Relaxed structures: Fm-3m ThO2(110) on Fd-3m Si(100)

2 cells of ThO2(110) on 3 of Si(100), with [1-10] along [011]; the film is strained by +3.1% and −2.8% in the plane and +0.5% along its normal. The learned potential PET-MAD placed the film on the substrate, for up to three pairs of terminations. DFT then relaxed up to 6 Å on each side of the interface, with the rest of the substrate held and the rest of the film rigid, and the same atoms of each slab alone.

The interface (6 H, 40 O, 51 Si and 20 Th atoms), relaxed in r2SCAN+rVV10:
117
Lattice="3.8403 0 0 0 11.5209 0 0 0 56" pbc="T T F"
H 1.923 1.66 6.535
H 1.923 5.5 6.535
H 1.923 9.34 6.535
H 1.915 3.691 7.685
H 1.915 7.531 7.685
H 1.915 11.371 7.685
Si 1.92 2.223 7.909
Si 1.92 6.063 7.909
Si 1.92 9.904 7.909
Si 3.839 1.896 9.2
Si 3.839 5.736 9.2
Si 3.839 9.576 9.2
Si 0 3.818 10.556
Si 0 7.658 10.556
Si 0 11.498 10.556
Si 1.92 0.002 11.912
Si 1.92 3.842 11.912
Si 1.92 7.683 11.912
Si 1.92 1.92 13.267
Si 1.92 5.76 13.267
Si 1.92 9.601 13.267
Si 0 1.92 14.625
Si 0 5.76 14.625
Si 0 9.601 14.625
Si 0 0 15.982
Si 0 3.84 15.982
Si 0 7.681 15.982
Si 1.92 0 17.34
Si 1.92 3.84 17.34
Si 1.92 7.681 17.34
Si 1.92 1.92 18.698
Si 1.92 5.76 18.698
Si 1.92 9.601 18.698
Si 0 1.92 20.056
Si 0 5.76 20.056
Si 0 9.601 20.056
Si 0 0 21.413
Si 0 3.84 21.413
Si 0 7.681 21.413
Si 1.92 0 22.771
Si 1.92 3.84 22.771
Si 1.92 7.681 22.771
Si 1.92 1.92 24.129
Si 1.92 5.76 24.129
Si 1.92 9.601 24.129
Si 0.001 1.901 25.534
Si 3.839 5.798 25.483
Si 3.839 9.575 25.466
Si 3.832 3.902 26.833
Si 3.83 7.697 26.888
Si 3.835 11.434 26.863
Si 1.909 3.836 28.209
Si 1.912 11.37 28.226
Si 1.908 7.789 28.308
Si 1.988 1.853 29.329
Si 1.95 5.808 29.555
Si 2.518 9.592 29.741
O 1.961 6.187 31.24
O 1.886 9.125 31.407
Th 0.059 7.711 31.604
Th 0.028 1.886 31.831
O 1.944 0.512 31.98
O 1.946 3.293 31.957
O 0.031 6.258 33.46
O 0.012 9.038 33.51
Th 1.949 4.699 33.643
Th 1.936 10.594 33.647
O 0.02 0.431 33.797
O 0.026 3.34 33.789
O 1.944 6.219 35.603
Th 0.021 7.648 35.612
O 1.939 9.072 35.614
O 1.941 0.426 35.693
Th 0.022 1.885 35.699
O 1.944 3.355 35.683
O 0.022 0.46 37.633
O 0.02 3.311 37.629
Th 1.942 4.766 37.631
O 0.022 6.221 37.633
O 0.02 9.072 37.629
Th 1.942 10.526 37.631
O 1.94 0.431 39.616
Th 0.021 1.886 39.618
O 1.942 3.34 39.62
O 1.94 6.191 39.616
Th 0.021 7.646 39.618
O 1.942 9.101 39.62
O 0.022 0.46 41.607
O 0.02 3.311 41.603
Th 1.942 4.766 41.605
O 0.022 6.221 41.607
O 0.02 9.072 41.603
Th 1.942 10.526 41.605
O 1.94 0.431 43.59
Th 0.021 1.886 43.592
O 1.942 3.34 43.594
O 1.94 6.191 43.59
Th 0.021 7.646 43.592
O 1.942 9.101 43.594
Th 1.945 4.764 45.548
Th 1.945 10.524 45.548
O 0.021 0.453 45.573
O 0.022 3.31 45.572
O 0.021 6.214 45.573
O 0.022 9.07 45.572
O 1.944 0.409 47.545
O 1.946 3.349 47.546
O 1.944 6.17 47.545
O 1.946 9.11 47.546
Th 0.025 1.881 47.693
Th 0.025 7.641 47.693
Th 1.947 4.759 49.345
Th 1.947 10.519 49.345
O 0.019 0.355 49.472
O 0.02 3.399 49.475
O 0.019 6.115 49.472
O 0.02 9.159 49.475

The strained slab of Fm-3m ThO2(110) alone (40 O and 20 Th atoms), relaxed in r2SCAN+rVV10:
60
Lattice="3.8403 0 0 0 11.5209 0 0 0 32" pbc="T T F"
O 1.926 0.517 7.127
O 1.926 3.218 7.127
O 1.926 6.277 7.127
O 1.926 8.978 7.127
Th 0.006 1.867 7.248
Th 0.006 7.628 7.248
Th 1.926 4.748 8.96
Th 1.926 10.508 8.96
O 0.006 0.446 9.061
O 0.006 3.289 9.06
O 0.006 6.207 9.061
O 0.006 9.049 9.06
O 1.926 0.42 11.037
O 1.926 3.317 11.036
O 1.926 6.18 11.037
O 1.926 9.077 11.036
Th 0.006 1.869 11.075
Th 0.006 7.629 11.075
O 0.007 0.444 13.021
O 0.005 3.295 13.017
Th 1.926 4.75 13.02
O 0.007 6.204 13.021
O 0.005 9.055 13.017
Th 1.926 10.51 13.02
O 1.925 0.415 15.004
Th 0.006 1.869 15.007
O 1.927 3.324 15.008
O 1.925 6.175 15.004
Th 0.006 7.63 15.007
O 1.927 9.085 15.008
O 0.007 0.444 16.995
O 0.005 3.295 16.991
Th 1.926 4.75 16.994
O 0.007 6.204 16.995
O 0.005 9.055 16.991
Th 1.926 10.51 16.994
O 1.925 0.415 18.978
Th 0.006 1.869 18.98
O 1.927 3.324 18.982
O 1.925 6.175 18.978
Th 0.006 7.63 18.98
O 1.927 9.085 18.982
Th 1.93 4.748 20.937
Th 1.93 10.508 20.937
O 0.006 0.437 20.962
O 0.006 3.293 20.961
O 0.006 6.197 20.962
O 0.006 9.054 20.961
O 1.928 0.393 22.934
O 1.931 3.333 22.934
O 1.928 6.153 22.934
O 1.931 9.093 22.934
Th 0.01 1.864 23.082
Th 0.01 7.625 23.082
Th 1.931 4.742 24.734
Th 1.931 10.503 24.734
O 0.003 0.339 24.86
O 0.004 3.383 24.863
O 0.003 6.099 24.86
O 0.004 9.143 24.863
